Relaxed surfaces of CdHfSc4As6O24 (Cm)

Miller indices refer to the conventional cell with roughly a = 9.2 Å, b = 6.8 Å, c = 14.0 Å, beta = 103.2°. A slab's termination, or an adsorbate's site, needn't be the most stable one. Unless it was free, the lattice is the bulk crystal's, which may come from another functional.

A (010) slab (24 As, 4 Cd, 4 Hf, 96 O and 16 Sc atoms), relaxed in r2SCAN:
144
Lattice="9.14 0 0 3.2173 13.7179 0 0 0 27.7885" pbc="T T F"
O 6.257 1.915 7.509
O 3.313 3.668 7.491
O 10.565 6.734 7.602
O 7.39 8.311 7.588
O 5.651 11.148 7.637
O 11.44 12.777 7.628
O 5.817 4.75 8.534
O 9.172 1.629 8.558
As 4.125 4.613 8.614
O 3.794 0.992 8.735
Cd 7.622 3.372 8.701
O 9.962 4.129 8.712
As 9.748 5.811 8.736
O 8.068 5.861 8.736
O 3.934 6.312 8.708
O 4.84 8.586 8.736
O 9.941 9.246 8.711
O 3.046 10.323 8.731
As 4.739 10.271 8.746
O 8.834 13.093 8.747
As 3.208 13.671 8.71
As 5.535 1.118 8.751
As 8.232 9.136 8.751
O 8.091 10.853 8.822
O 4.876 13.425 8.796
Sc 2.144 2.523 8.904
Sc 6.251 6.907 8.904
Sc 2.587 7.933 8.921
Sc 10.342 11.473 8.903
Hf 6.713 12.497 8.969
O 3.482 3.782 9.973
O 10.454 6.594 10.103
O 7.547 8.39 10.123
O 5.47 11.04 10.121
O 11.596 12.945 10.114
O 6.215 1.753 10.156
O 1.705 1.888 10.885
O 7.921 3.698 10.909
O 5.911 6.62 10.94
O 2.89 8.388 10.955
O 10.117 11.103 10.973
O 6.995 12.834 10.997
As 8.648 4.585 12.148
As 1.014 1.14 12.211
O 8.444 1.062 12.21
O 4.448 1.61 12.222
Sc 6.619 2.386 12.158
Cd 3.092 3.463 12.199
O 5.415 4.114 12.186
O 1.188 4.656 12.171
As 5.15 5.765 12.202
O 3.49 5.91 12.203
O 8.443 6.273 12.185
Sc 10.726 6.809 12.206
Sc 7.22 7.98 12.193
O 9.454 8.594 12.213
As 3.665 9.15 12.228
O 5.353 9.168 12.225
As 9.289 10.254 12.205
O 7.619 10.362 12.197
O 3.499 10.854 12.226
Sc 5.723 11.381 12.224
Hf 11.36 12.575 12.185
O 4.387 13.141 12.205
O 9.476 13.476 12.219
As 7.817 13.687 12.241
O 7.935 3.697 13.384
O 10.09 11.095 13.444
O 1.723 1.857 13.531
O 5.908 6.611 13.456
O 2.901 8.389 13.502
O 7.026 12.846 13.486
O 6.293 1.857 14.258
O 10.478 6.611 14.333
O 7.471 8.389 14.287
O 5.52 11.095 14.345
O 11.596 12.846 14.303
O 3.365 3.697 14.404
As 3.247 13.687 15.548
O 3.874 1.062 15.578
As 5.584 1.14 15.577
O 9.018 1.61 15.566
Sc 2.049 2.386 15.631
Cd 7.662 3.463 15.59
O 9.985 4.114 15.602
As 4.078 4.585 15.641
O 5.758 4.656 15.618
As 9.72 5.765 15.587
O 8.06 5.91 15.585
O 3.873 6.273 15.603
Sc 6.156 6.809 15.582
Sc 2.65 7.98 15.595
O 4.884 8.594 15.576
As 8.235 9.15 15.56
O 9.923 9.168 15.563
As 4.72 10.254 15.583
O 3.049 10.362 15.591
O 8.069 10.854 15.563
Sc 10.293 11.381 15.565
Hf 6.79 12.575 15.604
O 8.957 13.141 15.583
O 4.906 13.476 15.569
O 10.481 6.62 16.849
O 7.46 8.388 16.834
O 5.547 11.103 16.816
O 11.565 12.834 16.791
O 6.275 1.888 16.903
O 3.351 3.698 16.879
O 1.645 1.753 17.633
O 5.884 6.594 17.686
O 2.977 8.39 17.666
O 10.04 11.04 17.668
O 7.026 12.945 17.674
O 8.052 3.782 17.816
Hf 11.283 12.497 18.819
Sc 6.714 2.523 18.885
Sc 1.681 6.907 18.884
Sc 7.157 7.933 18.868
Sc 5.772 11.473 18.886
As 0.965 1.118 19.038
As 3.662 9.136 19.037
As 9.309 10.271 19.043
O 3.521 10.853 18.966
O 4.264 13.093 19.042
O 9.446 13.425 18.993
O 8.364 0.992 19.054
Cd 3.052 3.372 19.087
O 5.392 4.129 19.076
As 5.178 5.811 19.053
O 3.498 5.861 19.053
O 8.504 6.312 19.081
O 9.41 8.586 19.052
O 5.371 9.246 19.078
O 7.616 10.323 19.057
As 7.778 13.671 19.078
O 4.602 1.629 19.231
As 8.695 4.613 19.175
O 1.247 4.75 19.255
O 5.995 6.734 20.186
O 2.82 8.311 20.201
O 10.221 11.148 20.152
O 6.87 12.777 20.16
O 1.687 1.915 20.28
O 7.883 3.668 20.297

A (101) slab (18 As, 3 Cd, 3 Hf, 72 O and 12 Sc atoms), relaxed in r2SCAN with the first 36 atoms held:
108
Lattice="6.7655 0 0 0 18.463 0 0 0 24.5771" pbc="T T F"
O 3.383 4.122 10.895
O 0 9.869 11.048
O 0 3.5 11.061
O 0 15.872 11.055
O 3.383 16.643 11.096
O 3.383 10.509 11.168
O 1.242 18.168 12.244
O 5.524 18.168 12.244
Sc 3.383 0.075 12.288
Hf 0 1.628 12.292
O 2.127 2.008 12.305
O 4.639 2.008 12.305
As 3.383 3.163 12.272
As 0 4.676 12.32
O 1.32 5.686 12.278
O 5.445 5.686 12.278
Cd 0 7.784 12.333
O 2.159 8.177 12.287
O 4.606 8.177 12.287
Sc 3.383 12.38 12.302
Sc 0 13.918 12.311
As 3.383 15.482 12.324
As 0 17.004 12.282
Sc 3.383 6.332 12.4
As 3.383 9.328 12.361
As 0 10.914 12.357
O 1.258 12.052 12.374
O 5.508 12.052 12.374
O 2.105 14.407 12.386
O 4.66 14.407 12.386
O 0 3.468 13.537
O 3.383 4.304 13.464
O 0 15.961 13.594
O 3.383 16.638 13.588
O 0 9.9 13.682
O 3.383 10.43 13.652
O 0 7.361 7.521
O 3.383 12.919 7.642
O 3.383 0.364 7.661
O 0 1.366 7.733
O 3.383 6.425 7.732
O 0 13.648 7.73
O 2.167 2.8 8.735
O 4.599 2.8 8.735
As 0 6.255 8.74
As 0 0.122 8.849
As 3.383 1.579 8.785
O 1.227 5.009 8.783
O 5.538 5.009 8.783
O 1.209 11.18 8.762
O 5.556 11.18 8.762
As 0 12.366 8.819
As 3.383 7.693 8.875
O 2.09 8.756 8.855
O 4.675 8.756 8.855
Cd 3.383 10.933 8.907
As 3.383 13.993 8.881
O 2.148 15.206 8.874
O 4.617 15.206 8.874
O 1.253 17.46 8.872
O 5.512 17.46 8.872
Sc 0 3.102 8.979
Hf 3.383 4.736 8.969
Sc 0 15.308 9.008
Sc 3.383 17.065 9.015
Sc 0 9.239 9.062
O 0 7.253 10.095
O 3.383 0.61 10.197
O 0 1.196 10.227
O 3.383 6.536 10.187
O 0 13.439 10.2
O 3.383 13.088 10.313
O 0 1.072 14.331
O 3.383 0.455 14.399
O 3.383 6.877 14.429
O 3.383 12.921 14.445
O 0 13.543 14.446
O 0 7.265 14.569
Sc 0 9.17 15.632
Sc 3.383 10.933 15.637
Sc 0 15.357 15.609
Hf 3.383 17.057 15.596
As 3.383 1.565 15.749
O 2.085 2.613 15.735
O 4.681 2.613 15.735
Sc 0 3.153 15.659
As 0 0.116 15.751
Cd 3.383 4.834 15.769
As 3.383 7.852 15.833
O 2.14 9.046 15.837
O 4.625 9.046 15.837
As 0 12.458 15.811
As 3.383 13.927 15.81
O 2.181 15.188 15.806
O 4.585 15.188 15.806
O 1.245 17.399 15.761
O 5.521 17.399 15.761
O 1.191 4.987 15.927
O 5.574 4.987 15.927
As 0 6.23 15.934
O 1.264 11.347 15.858
O 5.501 11.347 15.858
O 3.383 0.279 16.863
O 0 1.291 16.908
O 0 13.735 16.915
O 3.383 12.8 17.008
O 3.383 6.764 17.067
O 0 7.467 17.054
